Relaxed structures from a DFT study of these cases:
- a 2-atom Mo cluster on α-cristobalite SiO2(101) with 4.9 Cl per nm²
- a single Mo adatom on α-cristobalite SiO2(101) with 4.9 Cl per nm²
- a 3-atom Mo cluster on α-cristobalite SiO2(101) with 4.9 Cl per nm²
- a 4-atom Mo cluster on α-cristobalite SiO2(101) with 4.9 Cl per nm²
- a 5-atom Mo cluster on α-cristobalite SiO2(101) with 4.9 Cl per nm²
- a 6-atom Mo cluster on α-cristobalite SiO2(101) with 4.9 Cl per nm²

They can include metastable forms and reference structures, such as a clean host or a free molecule. Learned potentials proposed many of the starting structures, and made any amorphous part.

A slab (Cl8H8Mo3O56Si32, net moment 2 μB), relaxed in r2SCAN+rVV10 with the first 40 atoms held:
107
Lattice="12.8567 0 0 -2.0524 12.6918 0 0 0 27.2" pbc="T T F"
H 7.08 2.814 2
H 3.353 5.987 2
H -0.375 9.16 2
H 8.755 12.333 2
H 1.73 0.184 2.474
H 10.859 3.357 2.474
H 7.132 6.53 2.474
H 3.405 9.703 2.474
O 5.86 1.102 3.332
O 2.133 4.275 3.332
O 11.262 7.448 3.332
O 7.535 10.621 3.332
Si 6.589 2.542 3.355
Si 2.862 5.715 3.355
Si -0.866 8.888 3.355
Si 8.264 12.061 3.355
Si 2.254 0.294 3.843
O 9.267 0.518 3.774
Si 11.383 3.467 3.843
O 5.539 3.691 3.774
Si 7.656 6.64 3.843
O 1.812 6.864 3.774
Si 3.929 9.813 3.843
O 10.941 10.037 3.774
O 0 2.816 3.898
O 9.129 5.989 3.898
O 5.402 9.162 3.898
O 1.675 12.335 3.898
Si 5.232 0.017 4.345
O 2.383 1.84 4.29
Si 1.505 3.19 4.345
O 11.512 5.013 4.29
Si 10.634 6.363 4.345
O 7.785 8.186 4.29
Si 6.907 9.536 4.345
O 4.058 11.359 4.29
O 7.806 2.578 4.414
O 4.078 5.75 4.414
O 0.351 8.923 4.414
O 9.48 12.096 4.414
Si 9.102 1.719 4.841
Si 5.376 4.892 4.841
Si 1.65 8.067 4.84
Si 10.776 11.236 4.842
O 10.406 2.673 4.863
O 6.678 5.848 4.863
O 2.953 9.02 4.862
O -0.777 12.191 4.864
O 5.262 0.655 5.832
O 1.535 3.808 5.836
O 10.668 6.985 5.839
O 6.936 10.164 5.832
O 8.903 1.116 6.322
O 5.184 4.29 6.323
O 1.456 7.479 6.325
O 10.58 10.625 6.324
Si 4.769 0.371 7.342
Si 1.036 3.54 7.344
O 2.012 11.608 7.342
O 0.307 2.103 7.392
O 9.427 5.291 7.383
Si 10.173 6.72 7.352
O 5.76 8.462 7.425
Si 6.466 9.91 7.352
O 11.036 0.604 7.795
Si 9.566 1.271 7.787
O 3.716 1.504 7.802
O 7.316 3.774 7.808
Si 5.842 4.434 7.791
O -0.026 4.678 7.768
O 3.614 6.979 7.774
Si 2.129 7.61 7.788
O 9.146 7.882 7.795
O -0.126 10.141 7.789
Si -1.606 10.784 7.783
O 5.412 11.049 7.789
O 9.721 2.826 8.195
O 5.994 5.986 8.211
O 2.261 9.161 8.228
O -1.468 12.336 8.191
Si 12.521 0.958 8.319
Si 8.801 4.142 8.321
Si 5.091 7.312 8.327
O 7.737 10.002 8.341
Si 1.36 10.491 8.304
O 6.017 0.434 8.364
O 2.286 3.606 8.361
O 11.423 6.763 8.375
O 8.614 0.513 8.839
Si 3.564 2.743 8.835
O 4.886 3.663 8.828
Si -0.143 5.909 8.81
O 1.208 6.766 8.796
Si 8.984 9.107 8.838
Si 5.249 12.272 8.834
O 10.324 10.013 8.857
Cl 8.753 4.762 10.243
Cl 1.333 11.272 10.188
Cl 12.452 1.534 10.254
Cl 4.988 7.898 10.266
Cl 3.286 2.105 10.723
Cl -0.38 5.086 10.67
Cl 8.646 8.457 10.707
Cl 4.981 11.585 10.709
Mo -0.487 9.167 11.324
Mo 1.774 8.486 11.795
Mo 0.034 7.301 12.279

A slab (Cl8H8Mo3O56Si32, net moment 2 μB), relaxed in r2SCAN+rVV10 with the first 40 atoms held:
107
Lattice="12.8567 0 0 -2.0524 12.6918 0 0 0 27.2" pbc="T T F"
H 7.08 2.814 2
H 3.353 5.987 2
H -0.375 9.16 2
H 8.755 12.333 2
H 1.73 0.184 2.474
H 10.859 3.357 2.474
H 7.132 6.53 2.474
H 3.405 9.703 2.474
O 5.86 1.102 3.332
O 2.133 4.275 3.332
O 11.262 7.448 3.332
O 7.535 10.621 3.332
Si 6.589 2.542 3.355
Si 2.862 5.715 3.355
Si -0.866 8.888 3.355
Si 8.264 12.061 3.355
Si 2.254 0.294 3.843
O 9.267 0.518 3.774
Si 11.383 3.467 3.843
O 5.539 3.691 3.774
Si 7.656 6.64 3.843
O 1.812 6.864 3.774
Si 3.929 9.813 3.843
O 10.941 10.037 3.774
O 0 2.816 3.898
O 9.129 5.989 3.898
O 5.402 9.162 3.898
O 1.675 12.335 3.898
Si 5.232 0.017 4.345
O 2.383 1.84 4.29
Si 1.505 3.19 4.345
O 11.512 5.013 4.29
Si 10.634 6.363 4.345
O 7.785 8.186 4.29
Si 6.907 9.536 4.345
O 4.058 11.359 4.29
O 7.806 2.578 4.414
O 4.078 5.75 4.414
O 0.351 8.923 4.414
O 9.48 12.096 4.414
Si 9.104 1.719 4.844
Si 5.376 4.892 4.841
Si 1.646 8.063 4.844
Si 10.777 11.237 4.843
O 10.406 2.675 4.864
O 6.679 5.848 4.865
O 2.952 9.016 4.866
O -0.776 12.192 4.864
O 5.258 0.645 5.836
O 1.547 3.823 5.832
O 10.658 6.998 5.827
O 6.948 10.177 5.83
O 8.918 1.116 6.327
O 5.18 4.297 6.325
O 1.446 7.456 6.33
O 10.584 10.632 6.325
Si 6.481 9.885 7.345
Si 4.789 0.364 7.353
O 0.348 2.116 7.392
Si 1.083 3.551 7.351
Si 10.244 6.745 7.362
O 5.798 8.419 7.353
O 2.028 11.607 7.391
O 9.587 5.279 7.479
O 7.4 3.826 7.69
O 3.631 6.974 7.741
O 11.077 0.605 7.782
Si 9.596 1.249 7.789
O 3.728 1.485 7.823
Si 5.9 4.416 7.767
O 0.049 4.702 7.803
Si 2.145 7.605 7.777
O 9.176 7.863 7.821
O -0.117 10.124 7.772
Si -1.591 10.787 7.782
O 5.409 10.995 7.813
O 9.74 2.795 8.231
O 6.003 5.963 8.227
O 2.271 9.15 8.212
O -1.433 12.341 8.188
O 6.06 0.43 8.347
Si 12.559 0.966 8.314
O 2.36 3.61 8.34
Si 8.851 4.133 8.333
O 11.556 6.882 8.294
Si 5.117 7.296 8.279
Si 1.36 10.476 8.318
O 7.736 9.959 8.356
O 8.659 0.452 8.827
Si 3.63 2.754 8.829
O 5.026 3.549 8.803
Si -0.112 5.934 8.835
Si 9.011 9.101 8.849
O 10.328 10.027 8.847
Si 5.271 12.245 8.835
O 1.269 6.796 8.878
Cl 12.493 1.576 10.24
Cl 5.025 8.017 10.191
Cl 1.271 11.08 10.243
Cl 8.637 4.69 10.261
Cl 3.346 1.997 10.717
Cl -0.547 5.293 10.683
Cl 8.715 8.439 10.726
Cl 4.972 11.608 10.722
Mo 2.999 6.38 11.141
Mo 3.582 4.465 11.934
Mo 2.693 6.252 13.282

A slab (Cl8H8Mo3O56Si32, net moment 2 μB), relaxed in r2SCAN+rVV10 with the first 40 atoms held:
107
Lattice="12.8567 0 0 -2.0524 12.6918 0 0 0 27.2" pbc="T T F"
H 7.08 2.814 2
H 3.353 5.987 2
H -0.375 9.16 2
H 8.755 12.333 2
H 1.73 0.184 2.474
H 10.859 3.357 2.474
H 7.132 6.53 2.474
H 3.405 9.703 2.474
O 5.86 1.102 3.332
O 2.133 4.275 3.332
O 11.262 7.448 3.332
O 7.535 10.621 3.332
Si 6.589 2.542 3.355
Si 2.862 5.715 3.355
Si -0.866 8.888 3.355
Si 8.264 12.061 3.355
Si 2.254 0.294 3.843
O 9.267 0.518 3.774
Si 11.383 3.467 3.843
O 5.539 3.691 3.774
Si 7.656 6.64 3.843
O 1.812 6.864 3.774
Si 3.929 9.813 3.843
O 10.941 10.037 3.774
O 0 2.816 3.898
O 9.129 5.989 3.898
O 5.402 9.162 3.898
O 1.675 12.335 3.898
Si 5.232 0.017 4.345
O 2.383 1.84 4.29
Si 1.505 3.19 4.345
O 11.512 5.013 4.29
Si 10.634 6.363 4.345
O 7.785 8.186 4.29
Si 6.907 9.536 4.345
O 4.058 11.359 4.29
O 7.806 2.578 4.414
O 4.078 5.75 4.414
O 0.351 8.923 4.414
O 9.48 12.096 4.414
Si 9.104 1.718 4.843
Si 5.376 4.892 4.845
Si 1.649 8.064 4.844
Si 10.778 11.238 4.843
O 10.407 2.675 4.866
O 6.68 5.847 4.866
O 2.952 9.02 4.865
O -0.775 12.193 4.865
O 5.269 0.637 5.835
O 1.536 3.815 5.838
O 10.661 6.99 5.835
O 6.939 10.181 5.83
O 8.906 1.111 6.322
O 5.173 4.306 6.334
O 1.458 7.452 6.323
O 10.577 10.632 6.322
Si 4.762 0.378 7.343
Si 10.161 6.725 7.346
O 5.72 8.441 7.313
Si 6.436 9.894 7.335
O 0.305 2.112 7.382
Si 1.036 3.549 7.35
O 9.445 5.28 7.388
O 1.969 11.639 7.399
O 3.717 1.54 7.745
O 11.041 0.606 7.803
Si 9.566 1.262 7.79
O 7.316 3.79 7.792
Si 5.84 4.44 7.802
O -0.006 4.702 7.788
O 3.586 6.961 7.815
Si 2.11 7.618 7.794
O 9.114 7.872 7.78
O -0.147 10.122 7.799
Si -1.62 10.786 7.789
O 5.381 11.025 7.801
O 9.708 2.816 8.204
O 5.979 5.995 8.235
O 2.263 9.175 8.183
O -1.468 12.341 8.199
Si 12.526 0.969 8.325
Si 8.8 4.139 8.325
Si 5.081 7.324 8.282
Si 1.336 10.483 8.326
O 6.011 0.442 8.363
O 2.284 3.61 8.377
O 11.411 6.796 8.364
O 7.674 9.944 8.369
O 8.613 0.486 8.829
Si 3.571 2.75 8.808
O 4.905 3.64 8.838
Si -0.164 5.934 8.822
O 1.145 6.862 8.835
Si 8.964 9.092 8.833
O 10.278 10.023 8.832
Si 5.235 12.264 8.836
Cl 12.475 1.595 10.244
Cl 8.721 4.751 10.248
Cl 5.087 8.145 10.159
Cl 1.268 11.052 10.262
Cl 3.292 1.896 10.644
Cl -0.465 5.25 10.708
Cl 8.709 8.41 10.711
Cl 4.951 11.629 10.726
Mo 4.138 6.237 11.906
Mo 3.443 3.965 12.431
Mo 2.075 5.589 12.357

A slab (Cl8H8Mo3O56Si32, net moment 2 μB), relaxed in r2SCAN+rVV10 with the first 40 atoms held:
107
Lattice="12.8567 0 0 -2.0524 12.6918 0 0 0 27.2" pbc="T T F"
H 7.08 2.814 2
H 3.353 5.987 2
H -0.375 9.16 2
H 8.755 12.333 2
H 1.73 0.184 2.474
H 10.859 3.357 2.474
H 7.132 6.53 2.474
H 3.405 9.703 2.474
O 5.86 1.102 3.332
O 2.133 4.275 3.332
O 11.262 7.448 3.332
O 7.535 10.621 3.332
Si 6.589 2.542 3.355
Si 2.862 5.715 3.355
Si -0.866 8.888 3.355
Si 8.264 12.061 3.355
Si 2.254 0.294 3.843
O 9.267 0.518 3.774
Si 11.383 3.467 3.843
O 5.539 3.691 3.774
Si 7.656 6.64 3.843
O 1.812 6.864 3.774
Si 3.929 9.813 3.843
O 10.941 10.037 3.774
O 0 2.816 3.898
O 9.129 5.989 3.898
O 5.402 9.162 3.898
O 1.675 12.335 3.898
Si 5.232 0.017 4.345
O 2.383 1.84 4.29
Si 1.505 3.19 4.345
O 11.512 5.013 4.29
Si 10.634 6.363 4.345
O 7.785 8.186 4.29
Si 6.907 9.536 4.345
O 4.058 11.359 4.29
O 7.806 2.578 4.414
O 4.078 5.75 4.414
O 0.351 8.923 4.414
O 9.48 12.096 4.414
Si 9.103 1.718 4.844
Si 5.377 4.892 4.845
Si 1.65 8.067 4.841
Si 10.776 11.235 4.847
O 10.407 2.673 4.866
O 6.679 5.849 4.866
O 2.955 9.02 4.865
O -0.776 12.191 4.868
O 5.272 0.663 5.829
O 1.536 3.815 5.835
O 10.671 6.998 5.834
O 6.927 10.173 5.827
O 8.906 1.112 6.325
O 5.19 4.287 6.327
O 1.454 7.475 6.325
O 10.578 10.626 6.335
Si 4.807 0.335 7.34
Si 1.073 3.51 7.349
O 2.089 11.555 7.307
O 0.374 2.055 7.376
O 9.497 5.254 7.367
Si 10.22 6.695 7.353
Si 6.522 9.897 7.361
O 5.877 8.424 7.466
O 3.67 6.993 7.693
O -0.078 10.158 7.729
O 11.066 0.6 7.762
Si 9.589 1.253 7.784
O 3.732 1.434 7.838
O 7.354 3.773 7.772
Si 5.868 4.406 7.79
O -0.001 4.618 7.821
Si 2.17 7.587 7.77
O 9.172 7.822 7.842
Si -1.57 10.764 7.78
O 5.449 10.996 7.843
O 9.74 2.802 8.211
O 6.001 5.949 8.247
O 2.291 9.131 8.238
O -1.472 12.301 8.243
O 6.067 0.411 8.348
Si 12.542 0.946 8.316
O 2.346 3.58 8.337
Si 8.834 4.129 8.31
O 11.499 6.75 8.338
Si 5.123 7.294 8.329
O 7.847 10.034 8.275
Si 1.403 10.47 8.294
O 8.66 0.475 8.842
Si 3.601 2.699 8.842
O 4.943 3.589 8.821
Si -0.088 5.887 8.823
O 1.293 6.7 8.782
Si 9.02 9.082 8.837
O 10.419 9.92 8.873
Si 5.285 12.249 8.853
Cl 1.401 11.35 10.138
Cl 12.445 1.572 10.235
Cl 8.767 4.781 10.223
Cl 4.92 7.879 10.258
Cl 3.291 2.118 10.745
Cl -0.344 5.13 10.708
Cl 8.566 8.525 10.714
Cl 5.003 11.61 10.745
Mo -0.813 9.229 10.934
Mo 1.46 8.842 11.651
Mo -0.186 7.529 12.125

A slab (Cl8H8Mo3O56Si32, net moment 2 μB), relaxed in r2SCAN+rVV10 with the first 40 atoms held:
107
Lattice="12.8567 0 0 -2.0524 12.6918 0 0 0 27.2" pbc="T T F"
H 7.08 2.814 2
H 3.353 5.987 2
H -0.375 9.16 2
H 8.755 12.333 2
H 1.73 0.184 2.474
H 10.859 3.357 2.474
H 7.132 6.53 2.474
H 3.405 9.703 2.474
O 5.86 1.102 3.332
O 2.133 4.275 3.332
O 11.262 7.448 3.332
O 7.535 10.621 3.332
Si 6.589 2.542 3.355
Si 2.862 5.715 3.355
Si -0.866 8.888 3.355
Si 8.264 12.061 3.355
Si 2.254 0.294 3.843
O 9.267 0.518 3.774
Si 11.383 3.467 3.843
O 5.539 3.691 3.774
Si 7.656 6.64 3.843
O 1.812 6.864 3.774
Si 3.929 9.813 3.843
O 10.941 10.037 3.774
O 0 2.816 3.898
O 9.129 5.989 3.898
O 5.402 9.162 3.898
O 1.675 12.335 3.898
Si 5.232 0.017 4.345
O 2.383 1.84 4.29
Si 1.505 3.19 4.345
O 11.512 5.013 4.29
Si 10.634 6.363 4.345
O 7.785 8.186 4.29
Si 6.907 9.536 4.345
O 4.058 11.359 4.29
O 7.806 2.578 4.414
O 4.078 5.75 4.414
O 0.351 8.923 4.414
O 9.48 12.096 4.414
Si 9.103 1.718 4.844
Si 5.376 4.891 4.843
Si 1.649 8.065 4.844
Si 10.779 11.238 4.843
O 10.407 2.675 4.866
O 6.679 5.847 4.866
O 2.953 9.021 4.866
O -0.774 12.193 4.865
O 5.261 0.641 5.838
O 1.531 3.823 5.834
O 10.659 6.997 5.831
O 6.948 10.16 5.839
O 8.906 1.111 6.323
O 5.179 4.279 6.319
O 1.45 7.47 6.329
O 10.586 10.633 6.323
Si 1.046 3.525 7.345
Si 10.178 6.706 7.341
Si 6.448 9.877 7.348
Si 4.78 0.352 7.351
O 0.335 2.078 7.356
O 9.46 5.262 7.37
O 5.737 8.431 7.363
O 2.026 11.586 7.368
O 11.052 0.598 7.784
Si 9.576 1.253 7.788
O 3.721 1.478 7.814
O 7.326 3.767 7.782
Si 5.848 4.42 7.784
O -0.024 4.64 7.814
O 3.61 6.95 7.769
Si 2.126 7.581 7.794
O 9.129 7.84 7.808
O -0.132 10.131 7.791
Si -1.61 10.783 7.791
O 5.4 11.018 7.793
O 9.719 2.805 8.209
O 5.996 5.971 8.203
O -1.46 12.331 8.215
Si 12.535 0.96 8.313
Si 8.808 4.127 8.312
O 11.446 6.771 8.338
Si 5.09 7.298 8.309
O 2.247 9.129 8.253
Si 1.354 10.462 8.307
O 6.033 0.422 8.364
O 2.304 3.59 8.353
O 7.687 9.929 8.384
O 8.633 0.473 8.832
Si 3.577 2.724 8.839
O 4.905 3.636 8.825
Si -0.147 5.897 8.825
O 1.216 6.741 8.817
Si 8.982 9.082 8.831
O 10.285 10.014 8.822
Si 5.258 12.247 8.838
Cl 12.465 1.609 10.224
Cl 8.734 4.769 10.229
Cl 5.021 7.928 10.226
Cl 1.336 11.224 10.215
Cl 3.296 2.092 10.729
Cl -0.502 5.238 10.718
Cl 8.746 8.412 10.739
Cl 4.986 11.58 10.718
Mo 11.397 7.714 11.636
Mo 0.173 9.226 11.765
Mo -0.974 8.227 13.624

A slab (Cl8H8Mo3O56Si32, net moment 2 μB), relaxed in r2SCAN+rVV10 with the first 40 atoms held:
107
Lattice="12.8567 0 0 -2.0524 12.6918 0 0 0 27.2" pbc="T T F"
H 7.08 2.814 2
H 3.353 5.987 2
H -0.375 9.16 2
H 8.755 12.333 2
H 1.73 0.184 2.474
H 10.859 3.357 2.474
H 7.132 6.53 2.474
H 3.405 9.703 2.474
O 5.86 1.102 3.332
O 2.133 4.275 3.332
O 11.262 7.448 3.332
O 7.535 10.621 3.332
Si 6.589 2.542 3.355
Si 2.862 5.715 3.355
Si -0.866 8.888 3.355
Si 8.264 12.061 3.355
Si 2.254 0.294 3.843
O 9.267 0.518 3.774
Si 11.383 3.467 3.843
O 5.539 3.691 3.774
Si 7.656 6.64 3.843
O 1.812 6.864 3.774
Si 3.929 9.813 3.843
O 10.941 10.037 3.774
O 0 2.816 3.898
O 9.129 5.989 3.898
O 5.402 9.162 3.898
O 1.675 12.335 3.898
Si 5.232 0.017 4.345
O 2.383 1.84 4.29
Si 1.505 3.19 4.345
O 11.512 5.013 4.29
Si 10.634 6.363 4.345
O 7.785 8.186 4.29
Si 6.907 9.536 4.345
O 4.058 11.359 4.29
O 7.806 2.578 4.414
O 4.078 5.75 4.414
O 0.351 8.923 4.414
O 9.48 12.096 4.414
Si 9.104 1.718 4.842
Si 5.376 4.892 4.845
Si 1.648 8.064 4.844
Si 10.777 11.237 4.843
O 10.407 2.674 4.865
O 6.68 5.847 4.866
O 2.952 9.02 4.865
O -0.775 12.193 4.865
O 5.268 0.645 5.834
O 1.53 3.822 5.834
O 10.675 6.994 5.833
O 6.935 10.178 5.83
O 8.907 1.109 6.321
O 5.184 4.298 6.335
O 1.452 7.455 6.324
O 10.577 10.629 6.322
Si 4.769 0.357 7.338
Si 1.032 3.549 7.343
Si 10.191 6.726 7.35
O 5.737 8.434 7.332
Si 6.446 9.888 7.341
O 0.308 2.108 7.374
O 9.482 5.277 7.381
O 1.991 11.61 7.363
O 11.046 0.596 7.797
Si 9.572 1.259 7.786
O 3.7 1.493 7.766
O 7.349 3.803 7.786
Si 5.872 4.443 7.792
O 0 4.697 7.802
O 3.593 6.96 7.793
Si 2.113 7.609 7.79
O 9.138 7.867 7.785
O -0.142 10.119 7.79
Si -1.617 10.78 7.788
O 5.392 11.018 7.812
O 9.729 2.811 8.197
O 5.981 5.994 8.227
O 2.259 9.162 8.201
O -1.46 12.337 8.191
Si 12.531 0.962 8.314
O 2.3 3.602 8.348
Si 8.836 4.145 8.328
Si 5.078 7.322 8.295
Si 1.343 10.479 8.31
O 6.013 0.429 8.361
O 11.442 6.799 8.367
O 7.696 9.947 8.358
O 8.617 0.49 8.827
Si 3.568 2.729 8.792
O 4.947 3.582 8.817
O 1.175 6.842 8.844
Si 8.976 9.086 8.838
O 10.291 10.018 8.839
Si 5.244 12.261 8.84
Si -0.148 5.923 8.851
Cl 12.486 1.586 10.236
Cl 8.764 4.755 10.244
Cl 5.044 8.163 10.163
Cl 1.28 11.11 10.23
Cl 3.358 2.029 10.7
Cl -0.422 5.257 10.728
Cl 8.686 8.405 10.708
Cl 4.964 11.644 10.736
Mo 4.811 4.268 11.305
Mo 4.093 6.252 11.897
Mo 5.593 5.539 13.226

A slab (Cl8H8Mo3O56Si32), relaxed in r2SCAN+rVV10 with the first 40 atoms held:
107
Lattice="12.8567 0 0 -2.0524 12.6918 0 0 0 27.2" pbc="T T F"
H 7.08 2.814 2
H 3.353 5.987 2
H -0.375 9.16 2
H 8.755 12.333 2
H 1.73 0.184 2.474
H 10.859 3.357 2.474
H 7.132 6.53 2.474
H 3.405 9.703 2.474
O 5.86 1.102 3.332
O 2.133 4.275 3.332
O 11.262 7.448 3.332
O 7.535 10.621 3.332
Si 6.589 2.542 3.355
Si 2.862 5.715 3.355
Si -0.866 8.888 3.355
Si 8.264 12.061 3.355
Si 2.254 0.294 3.843
O 9.267 0.518 3.774
Si 11.383 3.467 3.843
O 5.539 3.691 3.774
Si 7.656 6.64 3.843
O 1.812 6.864 3.774
Si 3.929 9.813 3.843
O 10.941 10.037 3.774
O 0 2.816 3.898
O 9.129 5.989 3.898
O 5.402 9.162 3.898
O 1.675 12.335 3.898
Si 5.232 0.017 4.345
O 2.383 1.84 4.29
Si 1.505 3.19 4.345
O 11.512 5.013 4.29
Si 10.634 6.363 4.345
O 7.785 8.186 4.29
Si 6.907 9.536 4.345
O 4.058 11.359 4.29
O 7.806 2.578 4.414
O 4.078 5.75 4.414
O 0.351 8.923 4.414
O 9.48 12.096 4.414
Si 9.106 1.731 4.848
Si 5.372 4.89 4.839
Si 1.648 8.06 4.85
Si 10.779 11.24 4.837
O 10.42 2.666 4.861
O 6.675 5.847 4.864
O 2.951 9.021 4.865
O -0.774 12.193 4.87
O 5.248 0.621 5.846
O 1.544 3.801 5.838
O 10.699 7.016 5.821
O 6.944 10.123 5.861
O 5.124 4.261 6.297
O 1.449 7.447 6.325
O 10.566 10.649 6.325
O 8.921 1.212 6.366
O 9.389 5.222 7.186
Si 1.05 3.533 7.345
Si 10.094 6.659 7.271
Si 4.761 0.352 7.362
O 0.369 2.059 7.403
O 5.629 8.461 7.402
Si 6.41 9.872 7.366
O 2.018 11.582 7.417
O 7.312 3.716 7.658
Si 5.848 4.387 7.737
O 9.032 7.822 7.681
O 11.021 0.665 7.847
Si 9.56 1.375 7.839
O 3.696 1.484 7.8
O -0.05 4.633 7.755
Si 2.055 7.54 7.823
O -0.148 10.128 7.794
Si -1.628 10.755 7.789
O 5.444 11.089 7.788
O 3.544 6.904 7.856
O 5.977 5.958 8.131
Si 12.525 0.955 8.323
O 9.776 2.92 8.331
Si 5.048 7.261 8.32
O 2.201 9.096 8.259
Si 1.341 10.449 8.342
O -1.531 12.291 8.284
O 6.014 0.445 8.374
O 2.294 3.607 8.37
Si 8.696 4.274 8.376
O 11.299 6.781 8.381
O 7.641 9.873 8.437
Si 3.576 2.732 8.831
O 4.907 3.632 8.809
O 1.078 6.744 8.821
Si 8.956 9.012 8.752
O 10.275 9.925 8.798
Si 5.26 12.306 8.843
O 8.604 0.58 8.863
Si -0.234 5.76 8.939
Cl 12.465 1.605 10.281
Cl 5.091 7.825 10.263
Cl 1.241 11.082 10.261
Mo 10.535 3.875 10.434
Mo 10.771 6.163 10.451
Cl 3.297 2.077 10.716
Mo 8.673 4.973 10.715
Cl 8.88 8.191 10.663
Cl 5.001 11.591 10.708
Cl 7.177 4.91 12.492
Cl 11.275 4.944 12.577

A slab (Cl8H8Mo3O56Si32, net moment 2 μB), relaxed in rev-vdW-DF2 with the first 40 atoms held:
107
Lattice="12.8567 0 0 -2.0524 12.6918 0 0 0 27.2" pbc="T T F"
H 7.08 2.814 2
H 3.353 5.987 2
H -0.375 9.16 2
H 8.755 12.333 2
H 1.73 0.184 2.474
H 10.859 3.357 2.474
H 7.132 6.53 2.474
H 3.405 9.703 2.474
O 5.86 1.102 3.332
O 2.133 4.275 3.332
O 11.262 7.448 3.332
O 7.535 10.621 3.332
Si 6.589 2.542 3.355
Si 2.862 5.715 3.355
Si -0.866 8.888 3.355
Si 8.264 12.061 3.355
Si 2.254 0.294 3.843
O 9.267 0.518 3.774
Si 11.383 3.467 3.843
O 5.539 3.691 3.774
Si 7.656 6.64 3.843
O 1.812 6.864 3.774
Si 3.929 9.813 3.843
O 10.941 10.037 3.774
O 0 2.816 3.898
O 9.129 5.989 3.898
O 5.402 9.162 3.898
O 1.675 12.335 3.898
Si 5.232 0.017 4.345
O 2.383 1.84 4.29
Si 1.505 3.19 4.345
O 11.512 5.013 4.29
Si 10.634 6.363 4.345
O 7.785 8.186 4.29
Si 6.907 9.536 4.345
O 4.058 11.359 4.29
O 7.806 2.578 4.414
O 4.078 5.75 4.414
O 0.351 8.923 4.414
O 9.48 12.096 4.414
Si 9.104 1.714 4.862
O 10.415 2.674 4.892
Si 5.377 4.887 4.863
O 6.687 5.849 4.892
Si 1.651 8.062 4.861
O 2.962 9.021 4.892
Si 10.778 11.232 4.864
O -0.767 12.192 4.894
O 5.271 0.671 5.84
O 1.534 3.819 5.847
O 10.672 6.995 5.85
O 6.929 10.178 5.84
O 8.894 1.097 6.348
O 5.175 4.269 6.349
O 1.445 7.458 6.352
O 10.565 10.611 6.354
O 2.046 11.584 7.343
Si 4.779 0.37 7.358
O 0.342 2.072 7.412
Si 1.044 3.535 7.369
O 9.452 5.262 7.392
Si 10.181 6.711 7.371
Si 6.473 9.911 7.373
O 5.8 8.438 7.457
O 11.061 0.558 7.798
Si 9.585 1.242 7.815
O 3.694 1.483 7.83
O 7.338 3.725 7.815
Si 5.86 4.403 7.82
O -0.042 4.66 7.81
O 3.64 6.939 7.772
Si 2.148 7.582 7.817
O 9.117 7.854 7.824
O -0.097 10.1 7.777
Si -1.583 10.752 7.812
O 5.39 11.03 7.83
O 9.766 2.801 8.235
O 6.035 5.959 8.253
O 2.304 9.139 8.269
O 7.767 10.043 8.349
Si 1.388 10.471 8.324
O -1.434 12.304 8.254
O 6.028 0.456 8.397
Si 12.541 0.933 8.357
O 2.303 3.627 8.391
Si 8.823 4.116 8.352
O 11.433 6.777 8.41
Si 5.113 7.287 8.367
O 8.64 0.486 8.891
Si 3.566 2.728 8.879
O 4.915 3.627 8.881
Si -0.139 5.899 8.867
O 1.234 6.748 8.857
Si 8.979 9.095 8.867
O 10.37 9.953 8.913
Si 5.248 12.264 8.883
Cl 1.327 11.26 10.213
Cl 12.437 1.524 10.299
Cl 8.755 4.748 10.283
Cl 4.97 7.869 10.31
Cl -0.377 5.078 10.74
Cl 3.262 2.092 10.778
Cl 8.593 8.475 10.754
Cl 4.962 11.594 10.774
Mo -0.815 9.12 11.238
Mo 1.431 8.706 11.995
Mo -0.222 7.383 12.384
